Relaxed surfaces of Zn9Se8Cl2 (P42/nmc)

Miller indices refer to the conventional cell with roughly a = 4.0 Å, c = 54.8 Å. A slab's termination, or an adsorbate's site, needn't be the most stable one. Unless it was free, the lattice is the bulk crystal's, which may come from another functional.

A (001) slab (4 Cl, 16 Se and 18 Zn atoms), relaxed in r2SCAN+rVV10:
38
Lattice="3.9675 0 0 0 3.9675 0 0 0 66.2193" pbc="T T F"
Cl 1.984 0 6.939
Zn 1.984 1.984 8.17
Se 0 1.984 9.566
Zn 0 0 10.98
Se 1.984 0 12.4
Zn 1.984 1.984 13.819
Se 0 1.984 15.238
Zn 0 0 16.657
Se 1.984 0 18.075
Zn 1.984 1.984 19.494
Se 0 1.984 20.913
Zn 0 0 22.331
Se 1.984 0 23.75
Zn 1.984 1.984 25.169
Se 0 1.984 26.587
Zn 0 0 28.007
Se 1.984 0 29.421
Zn 1.984 1.984 30.816
Cl 0 1.984 32.027
Cl 1.984 0 34.192
Zn 0 0 35.404
Se 0 1.984 36.798
Zn 1.984 1.984 38.213
Se 1.984 0 39.632
Zn 0 0 41.051
Se 0 1.984 42.469
Zn 1.984 1.984 43.888
Se 1.984 0 45.307
Zn 0 0 46.725
Se 0 1.984 48.144
Zn 1.984 1.984 49.563
Se 1.984 0 50.981
Zn 0 0 52.4
Se 0 1.984 53.819
Zn 1.984 1.984 55.239
Se 1.984 0 56.654
Zn 0 0 58.049
Cl 0 1.984 59.28

A (001) slab (8 Cl, 32 Se and 36 Zn atoms), relaxed in r2SCAN+rVV10 with the first 38 atoms held:
76
Lattice="3.9675 0 0 0 3.9675 0 0 0 120.6499" pbc="T T F"
Cl 1.984 0 34.185
Zn 0 0 35.396
Se 0 1.984 36.791
Zn 1.984 1.984 38.205
Se 1.984 0 39.624
Zn 0 0 41.043
Se 0 1.984 42.461
Zn 1.984 1.984 43.88
Se 1.984 0 45.299
Zn 0 0 46.717
Se 0 1.984 48.136
Zn 1.984 1.984 49.555
Se 1.984 0 50.973
Zn 0 0 52.392
Se 0 1.984 53.811
Zn 1.984 1.984 55.23
Se 1.984 0 56.644
Zn 0 0 58.038
Cl 0 1.984 59.249
Cl 1.984 0 61.401
Zn 1.984 1.984 62.612
Se 0 1.984 64.006
Zn 0 0 65.42
Se 1.984 0 66.839
Zn 1.984 1.984 68.258
Se 0 1.984 69.677
Zn 0 0 71.095
Se 1.984 0 72.514
Zn 1.984 1.984 73.933
Se 0 1.984 75.351
Zn 0 0 76.77
Se 1.984 0 78.189
Zn 1.984 1.984 79.607
Se 0 1.984 81.026
Zn 0 0 82.445
Se 1.984 0 83.859
Zn 1.984 1.984 85.254
Cl 0 1.984 86.465
Cl 1.984 0 6.939
Zn 1.984 1.984 8.17
Se 0 1.984 9.566
Zn 0 0 10.98
Se 1.984 0 12.4
Zn 1.984 1.984 13.819
Se 0 1.984 15.238
Zn 0 0 16.657
Se 1.984 0 18.075
Zn 1.984 1.984 19.494
Se 0 1.984 20.913
Zn 0 0 22.331
Se 1.984 0 23.75
Zn 1.984 1.984 25.169
Se 0 1.984 26.587
Zn 0 0 28.007
Se 1.984 0 29.421
Zn 1.984 1.984 30.816
Cl 0 1.984 32.027
Cl 1.984 0 88.623
Zn 0 0 89.834
Se 0 1.984 91.229
Zn 1.984 1.984 92.643
Se 1.984 0 94.062
Zn 0 0 95.481
Se 0 1.984 96.9
Zn 1.984 1.984 98.319
Se 1.984 0 99.737
Zn 0 0 101.156
Se 0 1.984 102.575
Zn 1.984 1.984 103.993
Se 1.984 0 105.412
Zn 0 0 106.831
Se 0 1.984 108.25
Zn 1.984 1.984 109.67
Se 1.984 0 111.084
Zn 0 0 112.48
Cl 0 1.984 113.711
